Relaxed structures from a DFT study of these cases:
- bulk tetragonal (P4mm) KNbO3; stress-free
- bulk fcc Au; stress-free
- a shorted capacitor of tetragonal (P4mm) KNbO3 (001) between Au(001) electrodes; 17 cation planes thick, ending in NbO2, fcc Au strained to fit the film, abrupt single-domain model

They can include metastable forms, forms that only their symmetry keeps from distorting, and reference structures, such as a clean host or a free molecule. Many lattices were held, and may come from another functional. Learned potentials proposed many of the starting structures, and made any amorphous part.

A periodic stack of film and electrode (10 Au, 8 K, 9 Nb and 26 O atoms), relaxed in r2SCAN+rVV10 with its third lattice vector free:
53
Lattice="3.9696 0 0 0 3.9696 0 0 0 46.5646" pbc="T T T"
O 1.985 0 1.843
O 0 1.985 1.843
Nb 1.985 1.985 1.977
K 0 0 3.928
O 1.985 1.985 3.855
O 1.985 0 5.884
O 0 1.985 5.884
Nb 1.985 1.985 6.012
O 1.985 1.985 7.895
K 0 0 7.967
O 1.985 0 9.922
O 0 1.985 9.922
Nb 1.985 1.985 10.041
O 1.985 1.985 11.932
K 0 0 11.998
O 1.985 0 13.957
O 0 1.985 13.957
Nb 1.985 1.985 14.057
K 0 0 16.019
O 1.985 1.985 15.966
O 1.985 0 17.989
O 0 1.985 17.989
Nb 1.985 1.985 18.049
K 0 0 20.025
O 1.985 1.985 19.998
O 1.985 0 22.013
O 0 1.985 22.013
Nb 1.985 1.985 22.016
K 0 0 24.018
O 1.985 1.985 24.028
O 1.985 0 26.036
O 0 1.985 26.036
Nb 1.985 1.985 25.978
K 0 0 28.046
O 1.985 1.985 28.055
Nb 1.985 1.985 29.949
O 1.985 0 30.052
O 0 1.985 30.052
Au 0 0 32.834
Au 1.985 1.985 32.851
Au 1.985 0 35.041
Au 0 1.985 35.041
Au 0 0 37.204
Au 1.985 1.985 37.209
Au 1.985 0 39.372
Au 0 1.985 39.372
Au 1.985 1.985 41.546
Au 0 0 41.617
O 1.985 0 44.372
O 0 1.985 44.372
Nb 1.985 1.985 44.52
K 0 0 46.422
O 1.985 1.985 46.381
